Relaxed structures: Ca2SrPBi

Films of Ca2SrPBi with (110) faces were cut to different thicknesses. Each has the bulk's composition, and bare surfaces. Indices refer to the conventional cell of the ordered crystal (P4/mmm). The in-plane lattice was held at the bulk's, and all atoms relaxed.

The (110) surface of Ca2SrPBi (P4/mmm), 6.1 Å film, relaxed in PBE (VASP):
10
Lattice="8.6505 0 0 0 6.1424 0 0 0 16.0709" pbc="T T F"
Bi 0 0 6.389
Sr 4.325 0 6.522
P 4.325 3.071 6.531
Ca 1.62 3.071 6.657
Ca 7.031 3.071 6.657
Ca 1.62 0 9.414
Ca 7.031 0 9.414
P 4.325 0 9.54
Sr 4.325 3.071 9.549
Bi 0 3.071 9.682

The (110) surface of Ca2SrPBi (P4/mmm), 9.2 Å film, relaxed in PBE (VASP):
15
Lattice="8.6505 0 0 0 6.1424 0 0 0 19.1418" pbc="T T F"
Bi 0 0 6.454
P 4.325 3.071 6.492
Sr 4.325 0 6.561
Ca 1.629 3.071 6.6
Ca 7.022 3.071 6.6
Ca 1.564 0 9.571
P 4.325 0 9.571
Ca 7.087 0 9.571
Bi 0 3.071 9.571
Sr 4.325 3.071 9.571
Ca 1.629 3.071 12.542
Ca 7.022 3.071 12.542
Sr 4.325 0 12.581
Bi 0 0 12.687
P 4.325 3.071 12.65

The (110) surface of Ca2SrPBi (P4/mmm), 12.3 Å film, relaxed in PBE (VASP):
20
Lattice="8.6505 0 0 0 6.1424 0 0 0 22.2126" pbc="T T F"
Bi 0 0 6.44
Sr 4.325 0 6.546
P 4.325 3.071 6.504
Ca 1.628 3.071 6.617
Ca 7.022 3.071 6.617
Ca 1.572 0 9.531
Ca 7.079 0 9.531
P 4.325 0 9.553
Bi 0 3.071 9.605
Sr 4.325 3.071 9.588
Bi 0 0 12.608
Sr 4.325 0 12.625
Ca 1.572 3.071 12.682
P 4.325 3.071 12.659
Ca 7.079 3.071 12.682
Ca 1.628 0 15.596
Ca 7.022 0 15.596
P 4.325 0 15.709
Sr 4.325 3.071 15.667
Bi 0 3.071 15.773
